Relaxed crystal structures

Mg7(HPO4)4(PO4)2 (P-1), relaxed in r2SCAN:
{"group": "P-1", "cell": {"a": 6.425, "b": 7.839, "c": 9.432, "alpha": 104.58, "beta": 108.54, "gamma": 101.07}, "sites": [["Mg", "1a", 0, 0, 0], ["Mg", "2i", 0.0535, 0.7109, 0.5142], ["Mg", "2i", 0.2761, 0.8087, 0.2847], ["Mg", "2i", 0.3839, 0.4574, 0.1096], ["H", "2i", 0.1774, 0.875, 0.8063], ["H", "2i", 0.3657, 0.4193, 0.5621], ["P", "2i", 0.089, 0.5815, 0.8281], ["P", "2i", 0.2276, 0.1465, 0.777], ["P", "2i", 0.4104, 0.2328, 0.372], ["O", "2i", 0.0193, 0.1762, 0.6622], ["O", "2i", 0.0589, 0.5456, 0.6536], ["O", "2i", 0.1094, 0.7866, 0.9048], ["O", "2i", 0.1236, 0.5398, 0.1641], ["O", "2i", 0.2006, 0.9321, 0.7211], ["O", "2i", 0.2211, 0.1879, 0.9438], ["O", "2i", 0.2622, 0.0501, 0.2408], ["O", "2i", 0.2672, 0.2976, 0.4753], ["O", "2i", 0.3073, 0.5382, 0.9144], ["O", "2i", 0.379, 0.7885, 0.5079], ["O", "2i", 0.4525, 0.2431, 0.7705], ["O", "2i", 0.4744, 0.385, 0.3078]]}

MgO (Fm-3m), relaxed in PBEsol:
{"group": "Fm-3m", "cell": {"a": 4.214}, "sites": [["Mg", "4a", 0, 0, 0], ["O", "4b", 0.5, 0.5, 0.5]]}
